Relaxed surfaces of Mg2ZnHgSb4 (Pc)

Miller indices refer to the conventional cell with roughly a = 6.4 Å, b = 8.2 Å, c = 8.5 Å, beta = 90.2°. A slab's termination, or an adsorbate's site, needn't be the most stable one. Unless it was free, the lattice is the bulk crystal's, which may come from another functional.

A (010) slab (4 Hg, 8 Mg, 16 Sb and 4 Zn atoms), relaxed in r2SCAN:
32
Lattice="6.3919 0 0 0.0365 8.4712 0 0 0 28.878" pbc="T T F"
Sb 2.329 3.389 7.188
Sb 5.354 0.58 7.34
Hg 0.509 5.271 8.112
Zn 3.638 7.295 8.237
Sb 4.125 4.794 8.923
Sb 1.018 7.857 9.024
Mg 0.035 2.603 9.054
Mg 3.193 1.501 9.177
Mg 2.914 5.344 11.448
Mg 6.275 7.483 11.623
Sb 1.005 3.204 11.742
Sb 4.095 0.955 11.849
Sb 5.471 4.984 12.805
Sb 2.43 7.597 13.144
Zn 3.468 3.103 13.299
Hg 0.27 1.183 13.61
Hg 0.288 5.418 15.268
Zn 3.486 7.339 15.579
Sb 2.412 3.362 15.734
Sb 5.453 0.748 16.073
Sb 4.113 5.191 17.029
Sb 1.023 7.439 17.136
Mg 6.257 3.248 17.255
Mg 2.896 1.108 17.43
Mg 3.211 5.737 19.701
Mg 0.053 6.838 19.824
Sb 1 3.622 19.854
Sb 4.107 0.559 19.955
Zn 3.619 3.06 20.641
Hg 0.491 1.035 20.766
Sb 5.372 4.816 21.538
Sb 2.347 7.625 21.69

A (001) slab (4 Hg, 8 Mg, 16 Sb and 4 Zn atoms), relaxed in r2SCAN with the first 16 atoms held:
32
Lattice="6.3919 0 0 0 8.1881 0 0 0 29.3129" pbc="T T F"
Mg 2.889 1.045 11.396
Hg 0.273 5.003 11.44
Sb 4.072 6.669 11.66
Sb 5.424 2.525 11.809
Sb 0.977 1.406 13.543
Sb 2.375 5.34 13.47
Mg 6.226 6.96 13.625
Zn 3.431 2.895 13.682
Mg 2.871 7.143 15.631
Hg 0.255 3.185 15.675
Sb 4.054 1.519 15.895
Sb 5.406 5.663 16.045
Sb 2.356 2.848 17.705
Sb 0.959 6.782 17.779
Mg 6.208 1.228 17.861
Zn 3.412 5.293 17.917
Sb 4.14 1.673 7.207
Sb 5.556 5.765 7.376
Hg 0.068 3.231 7.927
Mg 3.328 7.377 7.999
Sb 2.516 2.819 9.225
Sb 0.96 6.763 9.331
Mg 5.891 0.944 9.468
Zn 3.868 5.077 9.474
Mg 2.712 0.86 19.773
Hg 0.442 4.702 19.955
Sb 4.054 6.623 20.085
Sb 5.361 2.406 20.295
Mg 0.277 7.222 21.01
Zn 2.978 3.095 21.408
Sb 2.391 5.505 22.046
Sb 0.968 1.448 22.093

A (111) slab (6 Hg, 12 Mg, 24 Sb and 6 Zn atoms), relaxed in r2SCAN with the first 19 atoms held:
48
Lattice="10.3876 0 0 3.9556 9.8711 0 0 0 27.083" pbc="T T F"
Mg 7.513 5.286 11.275
Hg 8.785 2.614 11.484
Zn 12.438 5.181 11.56
Sb 1.115 2.651 12.143
Mg 5.589 9.704 12.14
Zn 10.559 9.581 12.456
Sb 9.04 7.284 12.647
Sb 13.136 9.054 12.924
Sb 5.135 1.792 13.287
Sb 7.227 3.613 13.769
Sb 2.751 6.394 13.845
Mg 5.5 5.836 14.262
Sb 6.961 8.339 14.262
Hg 10.23 5.682 14.606
Sb 11.188 2.998 14.939
Mg 10.296 0.268 15.321
Mg 3.58 2.699 15.599
Hg 4.852 0.028 15.808
Zn 8.504 2.595 15.884
Sb 5.111 5.34 7.348
Hg 2.477 5.881 7.792
Sb 13.067 9.811 8.115
Sb 2.763 1.951 8.37
Zn 5.834 7.496 8.45
Mg 5.484 2.791 8.492
Zn 10.487 2.136 8.712
Sb 8.905 4.267 8.904
Sb 10.892 6.106 9.601
Sb 6.956 9.357 9.695
Sb 7.129 0.956 9.882
Mg 9.554 8.472 9.953
Hg 3.635 8.322 10.242
Sb 4.767 5.457 10.379
Mg 3.677 2.742 11.002
Mg 11.987 6.941 16.515
Sb 11.547 9.859 16.573
Zn 6.644 6.903 16.715
Sb 4.959 4.783 17.077
Sb 9.146 6.329 17.256
Sb 5.288 9.027 17.468
Mg 1.551 3.417 18.047
Sb 3.245 1.093 18.144
Sb 9.178 3.723 18.258
Hg 6.436 2.924 18.523
Mg 9.041 8.829 18.583
Sb 2.89 5.748 18.764
Mg 13.46 8.571 18.99
Sb 7.29 0.366 19.441

A (100) slab (4 Hg, 8 Mg, 16 Sb and 4 Zn atoms), relaxed in r2SCAN with the first 14 atoms held:
32
Lattice="8.1881 0 0 0 8.4713 0 0 0 25.751" pbc="T T F"
Sb 2.848 0.891 10.509
Sb 5.34 5.127 10.509
Mg 1.045 3.05 11.015
Mg 7.143 7.286 11.015
Zn 5.293 1.098 11.566
Zn 2.895 5.334 11.566
Sb 6.669 3.309 12.199
Sb 1.519 7.545 12.199
Sb 2.525 3.453 13.552
Sb 5.663 7.688 13.552
Mg 1.228 1.03 14.362
Mg 6.96 5.265 14.362
Hg 5.003 3.078 14.792
Hg 3.185 7.314 14.792
Sb 2.598 3.449 6.853
Sb 5.59 7.684 6.853
Mg 1.286 1.362 8.165
Mg 6.902 5.598 8.165
Hg 4.83 2.909 8.385
Hg 3.358 7.144 8.385
Sb 6.747 0.83 8.926
Sb 1.442 5.066 8.926
Sb 6.808 0.856 15.555
Sb 1.38 5.092 15.555
Sb 2.663 0.817 17.007
Sb 5.526 5.053 17.007
Mg 0.596 2.846 17.241
Mg 7.592 7.081 17.241
Zn 5.089 1.643 17.551
Zn 3.099 5.879 17.551
Sb 6.567 3.245 18.94
Sb 1.621 7.48 18.94
